Relaxed structures: P21 Te2O5(001) on P63/mmc K3Bi(0001)

4 cells of Te2O5(001) on 3 of K3Bi(0001), with [100] along [1-100]; the film is strained by −1.2% and −1.8% in the plane and −1.1% along its normal. The learned potential PET-MAD placed the film on the substrate, for up to three pairs of terminations. DFT then relaxed up to 6 Å on each side of the interface, with the rest of the substrate held and the rest of the film rigid, and the same atoms of each slab alone.

The interface (15 Bi, 45 K, 120 O and 48 Te atoms), relaxed in r2SCAN+rVV10:
228
Lattice="0 10.615 0 -9.1929 -5.3075 0 0 0 64" pbc="T T F"
K -9.187 -1.766 7.447
K -3.059 -1.766 7.447
K -6.123 3.541 7.447
Bi -6.122 -3.533 9.213
Bi -9.186 1.774 9.213
Bi -3.058 1.774 9.213
K -6.122 0.002 9.287
K -9.186 5.31 9.287
K -3.058 5.31 9.287
K -3.068 -1.77 11.094
K -6.132 3.537 11.094
K -0.004 3.537 11.094
K -6.129 -3.538 12.898
K -3.064 1.769 12.898
K 0 7.077 12.898
Bi -3.064 -1.769 14.712
K -6.129 0 14.712
K 0 0 14.712
Bi -6.129 3.538 14.712
Bi 0 3.538 14.712
K -3.064 5.308 14.712
K -6.129 -3.538 16.527
K -3.064 1.769 16.527
K 0 7.077 16.527
K -3.064 -1.769 18.326
K -6.129 3.538 18.326
K 0 3.538 18.326
Bi -6.129 -3.538 20.141
K -6.129 0 20.141
K 0 0 20.141
Bi -3.064 1.769 20.141
K -3.064 5.308 20.141
Bi 0 7.077 20.141
K -3.064 -1.769 21.956
K -6.129 3.538 21.956
K 0 3.538 21.956
K -6.129 -3.538 23.754
K -3.064 1.769 23.754
K 0 7.077 23.754
Bi -3.064 -1.769 25.569
K -6.129 0 25.569
K 0 0 25.569
Bi -6.129 3.538 25.569
Bi 0 3.538 25.569
K -3.064 5.308 25.569
K -6.129 -3.538 27.384
K -3.064 1.769 27.384
K 0 7.077 27.384
K -0.028 3.275 29.459
K -6.026 3.362 29.471
K -2.996 8.694 29.48
Bi -9.152 1.476 30.647
Bi -6.13 6.82 30.694
Bi -2.936 1.493 30.885
K -6.083 -0.134 31.276
K -2.929 5.065 31.385
K -9.151 4.914 31.528
Te -6.225 5.858 33.434
O -1.405 5.649 33.461
O -6.133 0.83 33.601
O -4.36 5.335 33.595
O -0.249 0.477 33.9
K -8.758 -2.026 34.174
O -6.312 -3.112 34.25
K -4.344 2.908 34.259
K -4.698 -1.238 34.389
Te -1.921 0.744 34.529
Te -2.64 6.337 34.638
Te -7.428 1.156 34.863
O -1.642 2.244 35.724
O -2.269 4.837 35.817
O -1.472 7.487 35.786
O -2.138 -0.541 35.919
O -6.892 -0.423 35.879
O -6.322 2.321 35.885
O -6.614 5.059 36.15
O -4.273 0.885 36.73
O -4.12 6.195 36.744
O -8.85 -4.431 36.769
O -8.789 -1.808 36.82
O -4.249 -1.767 36.825
O -8.746 3.497 36.805
O -4.229 3.5 36.813
O -8.753 0.851 36.852
Te -5.6 -3.209 37.445
Te -0.792 2.173 37.504
Te -0.775 7.564 37.524
Te -3.169 -0.487 37.629
Te -5.403 2.242 37.587
Te -7.645 4.866 37.635
Te -3.107 4.869 37.604
Te -7.688 -0.509 37.73
O -1.913 3.518 38.219
O -1.985 0.89 38.276
O -1.843 6.157 38.296
O -1.938 8.831 38.316
O -6.484 0.861 38.357
O -6.54 3.464 38.446
O -6.518 -1.716 38.486
O -6.577 6.124 38.627
O -4.506 7.392 39.074
O -9.082 -3.144 39.162
O -9.018 2.142 39.164
O -4.379 2.124 39.165
O -8.704 4.809 39.227
O -8.64 -0.5 39.325
O -3.973 -0.494 39.315
O -3.929 4.789 39.276
Te -4.857 0.869 40.536
Te -0.261 0.869 40.536
Te -4.857 6.176 40.536
Te -0.261 6.176 40.536
O -7.757 -4.108 41.317
O -7.757 1.199 41.317
O -3.161 1.199 41.317
O -3.161 6.507 41.317
O -5.503 -2.606 41.465
O -5.503 2.701 41.465
O -0.907 2.701 41.465
O -0.907 8.009 41.465
Te -7.203 -2.356 42.257
Te -7.203 2.951 42.257
Te -2.607 2.951 42.257
Te -2.607 8.259 42.257
O -6.319 -0.962 43.494
O -1.722 -0.962 43.494
O -6.319 4.345 43.494
O -1.722 4.345 43.494
O -6.641 -3.594 43.634
O -6.641 1.714 43.634
O -2.045 1.714 43.634
O -2.045 7.021 43.634
O -8.727 -5.04 44.403
O -8.784 -2.389 44.382
O -4.188 -2.389 44.382
O -8.727 0.268 44.403
O -4.131 0.268 44.403
O -8.784 2.918 44.382
O -4.188 2.918 44.382
O -4.131 5.575 44.403
Te -5.367 -1.017 45.088
Te -5.367 4.29 45.088
Te -0.771 4.29 45.088
Te -0.771 9.598 45.088
Te -7.655 -3.705 45.256
Te -7.655 1.602 45.256
Te -3.059 1.602 45.256
Te -3.059 6.91 45.256
O -6.424 0.331 45.945
O -1.827 0.331 45.945
O -6.424 5.639 45.945
O -1.827 5.639 45.945
O -6.474 -2.341 45.992
O -6.474 2.966 45.992
O -1.878 2.966 45.992
O -1.878 8.274 45.992
O -8.994 -1.074 46.737
O -4.398 -1.074 46.737
O -8.994 4.233 46.737
O -4.398 4.233 46.737
O -8.552 -3.775 46.894
O -8.552 1.533 46.894
O -3.955 1.533 46.894
O -3.955 6.84 46.894
Te -4.857 -2.394 48.08
Te -4.857 2.913 48.08
Te -0.261 2.913 48.08
Te -0.261 8.221 48.08
O -7.757 -2.064 48.861
O -7.757 3.244 48.861
O -3.161 3.244 48.861
O -3.161 8.551 48.861
O -5.503 -0.562 49.008
O -5.503 4.745 49.008
O -0.907 4.745 49.008
O -0.907 10.053 49.008
Te -7.203 -0.312 49.801
Te -2.607 -0.312 49.801
Te -7.203 4.996 49.801
Te -2.607 4.996 49.801
O -6.319 1.082 51.037
O -1.722 1.082 51.037
O -6.319 6.389 51.037
O -1.722 6.389 51.037
O -6.765 -1.565 51.204
O -6.765 3.743 51.204
O -2.169 3.743 51.204
O -2.169 9.05 51.204
O -8.82 -2.983 52.012
O -8.88 -0.33 51.996
O -4.283 -0.33 51.996
O -8.82 2.325 52.012
O -4.223 2.325 52.012
O -8.88 4.978 51.996
O -4.283 4.978 51.996
O -4.223 7.632 52.012
Te -5.467 1.037 52.709
Te -0.871 1.037 52.709
Te -5.467 6.345 52.709
Te -0.871 6.345 52.709
Te -7.743 -1.638 52.856
Te -3.146 -1.638 52.856
Te -7.743 3.669 52.856
Te -3.146 3.669 52.856
O -6.524 -2.91 53.565
O -6.593 -0.271 53.599
O -1.996 -0.271 53.599
O -6.524 2.397 53.565
O -1.927 2.397 53.565
O -6.593 5.036 53.599
O -1.996 5.036 53.599
O -1.927 7.705 53.565
O -9.086 -4.273 54.375
O -9.086 1.034 54.375
O -4.49 1.034 54.375
O -4.49 6.342 54.375
O -8.634 -1.701 54.537
O -4.037 -1.701 54.537
O -8.634 3.606 54.537
O -4.037 3.606 54.537
Te -4.656 -0.308 55.773
Te -4.656 5 55.773
Te -0.06 5 55.773
Te -0.06 10.307 55.773
O -7.739 0.128 56.636
O -3.143 0.128 56.636
O -7.739 5.435 56.636
O -3.143 5.435 56.636

The strained slab of P21 Te2O5(001) alone (120 O and 48 Te atoms), relaxed in r2SCAN+rVV10:
168
Lattice="0 10.615 0 -9.1929 -5.3075 0 0 0 36" pbc="T T F"
O -5.233 0.187 6.632
O -0.631 0.194 6.629
O -5.225 5.499 6.637
O -0.626 5.489 6.641
Te -6.78 0.647 7.392
Te -2.179 0.652 7.391
Te -2.179 5.946 7.394
Te -6.776 5.952 7.394
O -6.255 -3.276 8.665
O -6.251 2.03 8.664
O -1.647 2.037 8.661
O -1.653 7.332 8.665
O -6.71 -0.684 8.793
O -2.112 -0.681 8.792
O -6.708 4.618 8.792
O -2.114 4.613 8.793
O -8.766 -4.639 9.598
O -8.782 -1.988 9.629
O -4.189 -1.987 9.632
O -8.765 0.667 9.594
O -4.172 0.669 9.597
O -8.781 3.317 9.632
O -4.188 3.319 9.63
O -4.173 5.973 9.596
Te -5.351 2.004 10.326
Te -0.752 2.005 10.325
Te -5.351 7.309 10.325
Te -0.752 7.308 10.326
Te -7.668 -0.673 10.452
Te -3.071 -0.672 10.45
Te -7.666 4.635 10.451
Te -3.072 4.634 10.451
O -6.485 -2.006 11.145
O -6.485 3.302 11.147
O -1.888 3.303 11.145
O -1.886 8.61 11.142
O -6.451 0.656 11.165
O -1.853 0.657 11.164
O -6.451 5.964 11.168
O -1.852 5.961 11.164
O -8.981 -3.367 11.97
O -8.979 1.94 11.971
O -4.386 1.942 11.971
O -4.388 7.249 11.971
O -8.519 -0.698 12.123
O -3.923 -0.697 12.121
O -8.518 4.61 12.122
O -3.923 4.607 12.123
Te -4.786 0.675 13.356
Te -0.19 0.675 13.356
Te -4.786 5.983 13.356
Te -0.19 5.983 13.356
O -7.686 -4.302 14.137
O -7.686 1.006 14.137
O -3.09 1.006 14.137
O -3.09 6.313 14.137
O -5.433 -2.8 14.284
O -5.433 2.508 14.284
O -0.836 2.508 14.284
O -0.836 7.815 14.284
Te -7.132 -2.55 15.077
Te -7.132 2.758 15.077
Te -2.536 2.758 15.077
Te -2.536 8.065 15.077
O -6.248 -1.156 16.314
O -6.248 4.152 16.314
O -1.651 4.152 16.314
O -1.651 9.459 16.314
O -6.57 -3.787 16.454
O -6.57 1.52 16.454
O -1.974 1.52 16.454
O -1.974 6.828 16.454
O -8.714 -2.583 17.201
O -8.657 0.074 17.223
O -4.06 0.074 17.223
O -8.714 2.725 17.201
O -4.117 2.725 17.201
O -8.657 5.382 17.223
O -4.06 5.382 17.223
O -4.117 8.032 17.201
Te -5.296 -1.211 17.908
Te -5.296 4.096 17.908
Te -0.7 4.096 17.908
Te -0.7 9.404 17.908
Te -7.585 -3.899 18.076
Te -7.585 1.409 18.076
Te -2.988 1.409 18.076
Te -2.988 6.716 18.076
O -6.403 -2.535 18.811
O -6.353 0.138 18.765
O -1.757 0.138 18.765
O -6.403 2.772 18.811
O -1.807 2.772 18.811
O -6.353 5.445 18.765
O -1.757 5.445 18.765
O -1.807 8.08 18.811
O -8.924 -1.268 19.557
O -4.327 -1.268 19.557
O -8.924 4.04 19.557
O -4.327 4.04 19.557
O -8.481 -3.969 19.714
O -8.481 1.339 19.714
O -3.885 1.339 19.714
O -3.885 6.646 19.714
Te -4.786 -2.588 20.899
Te -4.786 2.72 20.899
Te -0.19 2.72 20.899
Te -0.19 8.027 20.899
O -7.686 -2.257 21.68
O -3.09 3.05 21.68
O -7.686 3.05 21.68
O -3.09 8.357 21.68
O -5.433 -0.756 21.828
O -5.433 4.552 21.828
O -0.836 4.552 21.828
O -0.836 9.859 21.828
Te -7.132 -0.506 22.62
Te -2.536 -0.505 22.62
Te -7.132 4.802 22.62
Te -2.536 4.802 22.62
O -6.248 0.888 23.857
O -1.651 0.888 23.857
O -6.248 6.196 23.857
O -1.651 6.196 23.857
O -6.694 -1.758 24.024
O -6.694 3.549 24.024
O -2.098 3.549 24.024
O -2.098 8.857 24.024
O -8.749 -3.176 24.832
O -8.809 -0.523 24.816
O -4.213 -0.523 24.816
O -8.749 2.131 24.832
O -4.153 2.131 24.832
O -8.809 4.784 24.816
O -4.213 4.784 24.816
O -4.153 7.439 24.832
Te -5.396 0.844 25.528
Te -0.8 0.844 25.528
Te -5.396 6.151 25.528
Te -0.8 6.151 25.528
Te -7.672 -1.832 25.676
Te -7.672 3.476 25.676
Te -3.076 3.476 25.676
Te -3.076 8.783 25.676
O -6.453 -3.104 26.385
O -6.522 -0.465 26.418
O -1.926 -0.465 26.418
O -6.453 2.204 26.385
O -1.857 2.204 26.385
O -6.522 4.843 26.418
O -1.926 4.843 26.418
O -1.857 7.511 26.385
O -9.015 -4.467 27.194
O -9.015 0.84 27.194
O -4.419 0.84 27.194
O -4.419 6.148 27.194
O -8.563 -1.895 27.357
O -3.967 -1.895 27.357
O -8.563 3.413 27.357
O -3.967 3.413 27.357
Te -9.182 -0.502 28.593
Te -4.586 -0.502 28.593
Te -9.182 4.806 28.593
Te -4.586 4.806 28.593
O -7.669 -0.066 29.455
O -3.072 -0.066 29.455
O -7.669 5.242 29.455
O -3.072 5.242 29.455
